Relaxed crystal structures

Li6BaPt6 (Immm), relaxed in r2SCAN:
{"group": "Immm", "cell": {"a": 5.343, "b": 8.733, "c": 9.273}, "sites": [["Li", "4g", 0, 0.3375, 0], ["Li", "4i", 0, 0, 0.3553], ["Li", "4j", 0.5, 0, 0.201], ["Ba", "2a", 0, 0, 0], ["Pt", "4h", 0, 0.2576, 0.5], ["Pt", "8k", 0.25, 0.25, 0.25]]}

Ba3Pt4In4 (Immm), relaxed in r2SCAN:
{"group": "Immm", "cell": {"a": 4.406, "b": 8.269, "c": 15.303}, "sites": [["Ba", "2a", 0, 0, 0], ["Ba", "4j", 0.5, 0, 0.3872], ["Pt", "4h", 0, 0.227, 0.5], ["Pt", "4i", 0, 0, 0.2234], ["In", "8l", 0, 0.3058, 0.3226]]}

Ba3Pt4In4 (I-43m), relaxed in r2SCAN:
{"group": "I-43m", "cell": {"a": 8.455}, "sites": [["Ba", "6b", 0, 0.5, 0.5], ["Pt", "8c", 0.3143, 0.3143, 0.3143], ["In", "8c", 0.1343, 0.1343, 0.1343]]}

Ba2PtAl (R3m), relaxed in r2SCAN:
{"group": "R3m", "cell": {"a": 4.452, "c": 26.708}, "sites": [["Ba", "3a", 0, 0, 0], ["Ba", "3a", 0, 0, 0.1683], ["Pt", "3a", 0, 0, 0.4177], ["Al", "3a", 0, 0, 0.7508]]}

Ba2PtAl (Amm2), relaxed in r2SCAN:
{"group": "Amm2", "cell": {"a": 4.392, "b": 5.235, "c": 11.654}, "sites": [["Ba", "2a", 0, 0, 0.14], ["Ba", "2b", 0.5, 0, 0.8442], ["Pt", "2a", 0, 0, 0.4343], ["Al", "2b", 0.5, 0, 0.5303]]}

Ba2PtAl (R3m), relaxed in PBEsol:
{"group": "R3m", "cell": {"a": 4.427, "c": 25.821}, "sites": [["Ba", "3a", 0, 0, 0], ["Ba", "3a", 0, 0, 0.1683], ["Pt", "3a", 0, 0, 0.4175], ["Al", "3a", 0, 0, 0.7508]]}

BaSrPtZn (R3m), relaxed in r2SCAN:
{"group": "R3m", "cell": {"a": 4.473, "c": 24.516}, "sites": [["Ba", "3a", 0, 0, 0], ["Sr", "3a", 0, 0, 0.1666], ["Pt", "3a", 0, 0, 0.7538], ["Zn", "3a", 0, 0, 0.4209]]}

BaSrPtZn (Amm2), relaxed in r2SCAN:
{"group": "Amm2", "cell": {"a": 4.483, "b": 4.619, "c": 11.832}, "sites": [["Ba", "2a", 0, 0, 0.138], ["Sr", "2b", 0.5, 0, 0.8558], ["Pt", "2a", 0, 0, 0.4334], ["Zn", "2b", 0.5, 0, 0.5403]]}

Ba8Pt3P (R-3m), relaxed in r2SCAN:
{"group": "R-3m", "cell": {"a": 9.267, "c": 22.86}, "sites": [["Ba", "6c", 0, 0, 0.2416], ["Ba", "18h", 0.166, 0.834, 0.0944], ["Pt", "9d", 0.5, 0, 0.5], ["P", "3b", 0, 0, 0.5]]}

BaPt2Sn2 (P4/nmm), relaxed in r2SCAN:
{"group": "P4/nmm", "origin": 2, "cell": {"a": 4.768, "c": 10.68}, "sites": [["Ba", "2c", 0.25, 0.25, 0.2464], ["Pt", "2c", 0.25, 0.25, 0.6245], ["Pt", "2a", 0.75, 0.25, 0], ["Sn", "2c", 0.25, 0.25, 0.8801], ["Sn", "2b", 0.75, 0.25, 0.5]]}
